Relaxed point defects in Sc2Fe3Si (P63/mmc)

Each is one defect in a periodic cell, named by the atoms that it adds and removes. Nearby atoms may have rearranged, and its site needn't be the most stable one. Unless it was free, the lattice is the bulk crystal's, which may come from another functional.

One Sc vacancy (Fe24Sc15Si8, net moment 1.1 μB), relaxed in r2SCAN:
47
Lattice="-2.497 4.3249 -8.0515 -2.497 4.3249 8.0515 9.988 0 0" pbc="T T T"
Fe 1.209 5.07 -6.05
Fe 3.785 5.069 -6.056
Fe -1.237 5.022 -6.02
Fe 6.23 5.023 -6.026
Sc 0.003 2.885 -4.526
Sc 4.992 2.882 -4.512
Si 2.507 4.331 -4.045
Si 7.482 4.333 -4.02
Sc -0.009 5.767 -3.52
Sc 5.003 5.772 -3.539
Fe 1.231 3.594 -2.051
Fe 0.003 1.468 -2.047
Fe 4.991 1.471 -2.002
Fe -1.224 3.594 -2.047
Fe 3.768 3.592 -2.013
Fe 6.217 3.591 -2.01
Fe -2.497 5.798 -2.021
Fe 2.498 5.792 -2.013
Sc 2.352 1.526 -0.458
Sc 7.641 1.528 -0.451
Sc 0.001 5.599 -0.458
Sc 4.994 5.767 -0.48
Si 2.528 4.343 0.007
Si 7.461 4.347 0.003
Si 4.998 8.613 0.003
Sc 4.994 2.863 0.48
Sc -2.479 7.219 0.47
Sc 2.48 7.219 0.48
Fe 2.524 2.887 2.037
Fe 7.465 2.884 2.026
Fe -1.263 5.068 2.031
Fe 1.266 5.067 2.037
Fe 3.772 5.061 2.041
Fe 6.214 5.061 2.036
Fe 0.001 7.162 2.001
Fe 4.993 7.176 2.036
Sc 0.002 2.885 3.446
Sc 4.992 2.882 3.54
Si 7.493 4.313 4.031
Si 2.495 4.324 4.051
Sc -0.005 5.759 4.531
Sc 4.999 5.769 4.555
Fe -1.221 3.589 6.031
Fe 1.221 3.588 6.038
Fe 3.77 3.587 6.049
Fe 6.219 3.589 6.041
Si 2.494 4.323 8.046

One Fe vacancy (Fe23Sc16Si8, net moment 1.5 μB), relaxed in r2SCAN:
47
Lattice="-2.497 4.3249 -8.0515 -2.497 4.3249 8.0515 9.988 0 0" pbc="T T T"
Fe -1.238 4.972 -6.039
Fe 1.234 4.972 -6.039
Fe 3.761 5.067 -6.039
Fe 6.224 5.067 -6.039
Sc 0 2.881 -4.513
Sc 4.992 2.897 -4.512
Si 2.497 4.331 -4.012
Si 7.488 4.329 -4.012
Sc 0.001 5.749 -3.514
Sc 4.991 5.769 -3.539
Fe 0.004 1.475 -2.015
Fe 4.989 1.494 -1.994
Fe -1.22 3.585 -2.01
Fe 1.222 3.585 -2.004
Fe 3.769 3.592 -2.002
Fe 6.215 3.592 -2.008
Fe -2.493 5.8 -2.011
Fe 2.492 5.819 -2.032
Sc 2.498 1.424 -0.512
Sc 7.488 1.445 -0.487
Sc -0.001 5.765 -0.487
Sc 4.994 5.766 -0.493
Si 7.492 4.318 0
Si 2.495 4.394 -0.039
Sc -0.006 2.882 0.471
Sc 5 2.888 0.476
Sc -2.497 7.206 0.487
Sc 2.495 7.222 0.486
Fe 7.491 2.847 2.013
Fe -1.207 5.032 2.013
Fe 1.249 5.049 2.013
Fe 6.201 5.036 2.013
Fe 3.742 5.053 2.013
Fe 0.004 7.171 2.013
Fe 4.987 7.17 2.013
Sc 5 2.888 3.55
Sc -0.006 2.882 3.555
Si 7.492 4.318 4.025
Si 2.495 4.394 4.064
Sc -0.001 5.765 4.513
Sc 4.994 5.766 4.519
Fe -1.22 3.585 6.036
Fe 1.222 3.585 6.029
Fe 3.769 3.592 6.028
Fe 6.215 3.592 6.034
Si 2.497 4.331 8.038
Si 7.488 4.329 8.038

One Si vacancy (Fe24Sc16Si7), relaxed in r2SCAN:
47
Lattice="-2.497 4.3249 -8.0515 -2.497 4.3249 8.0515 9.988 0 0" pbc="T T T"
Fe -1.226 5.058 -6.014
Fe 1.217 5.061 -6.047
Fe 3.776 5.061 -6.046
Fe 6.221 5.058 -6.015
Sc -0.001 2.889 -4.519
Sc 4.995 2.884 -4.515
Si -2.495 4.326 -4.021
Si 2.495 4.328 -4.026
Sc 0.004 5.769 -3.531
Sc 4.99 5.77 -3.533
Fe -0.001 1.466 -2.035
Fe 4.994 1.47 -2.012
Fe -1.219 3.584 -2.012
Fe 1.22 3.584 -2.005
Fe 3.77 3.59 -2.012
Fe 6.217 3.589 -2.019
Fe -2.5 5.802 -2.012
Fe 2.501 5.802 -2.005
Sc 2.515 1.452 -0.499
Sc 7.471 1.452 -0.498
Sc 4.993 5.744 -0.498
Sc 0.001 5.767 -0.485
Si 4.994 0 0
Si -2.496 4.325 0
Si 2.497 4.325 0
Sc 0.001 2.905 0.499
Sc 4.993 2.883 0.485
Sc -2.478 7.198 0.499
Sc 2.478 7.197 0.5
Fe 2.494 2.849 2.005
Fe 7.493 2.848 2.012
Fe -1.223 5.061 2.019
Fe 1.224 5.06 2.012
Fe 3.774 5.065 2.005
Fe 6.213 5.065 2.012
Fe 0 7.18 2.012
Fe 4.994 7.184 2.036
Sc 0.004 2.879 3.532
Sc 4.99 2.881 3.531
Si 2.499 4.322 4.026
Si 7.49 4.324 4.021
Sc -0.001 5.766 4.516
Sc 4.995 5.761 4.518
Fe -1.228 3.591 6.016
Fe 1.217 3.59 6.047
Fe 3.778 3.59 6.047
Fe 6.221 3.592 6.015
